Relaxed crystal structures

ZrMo2O8 (C2/c), relaxed in r2SCAN+rVV10:
{"group": "C2/c", "cell": {"a": 11.493, "b": 7.833, "c": 7.445, "beta": 122.25}, "sites": [["Zr", "4e", 0, 0.0199, 0.25], ["Mo", "8f", 0.2186, 0.278, 0.758], ["O", "8f", 0.0936, 0.1128, 0.5807], ["O", "8f", 0.1355, 0.4648, 0.6624], ["O", "8f", 0.1453, 0.2069, 0.2881], ["O", "8f", 0.1527, 0.1665, 0.9384]]}

Hf(SO4)2 (Pnma), relaxed in r2SCAN+rVV10:
{"group": "Pnma", "cell": {"a": 8.545, "b": 5.424, "c": 10.85}, "sites": [["Hf", "4c", 0.245, 0.25, 0.1055], ["S", "4c", 0.1477, 0.25, 0.4081], ["S", "4c", 0.5004, 0.25, 0.6564], ["O", "4c", 0.0691, 0.25, 0.9686], ["O", "4c", 0.1122, 0.25, 0.7457], ["O", "4c", 0.2649, 0.25, 0.3087], ["O", "4c", 0.4882, 0.25, 0.1439], ["O", "8d", 0.1043, 0.5318, 0.1646], ["O", "8d", 0.1673, 0.0278, 0.4839]]}

HfMo2O8 (P-3m1), relaxed in r2SCAN+rVV10:
{"group": "P-3m1", "cell": {"a": 5.878, "c": 5.637}, "sites": [["Hf", "1a", 0, 0, 0], ["Mo", "2d", "1/3", "2/3", 0.3066], ["O", "2d", "1/3", "2/3", 0.6082], ["O", "6i", 0.1669, 0.8331, 0.2067]]}
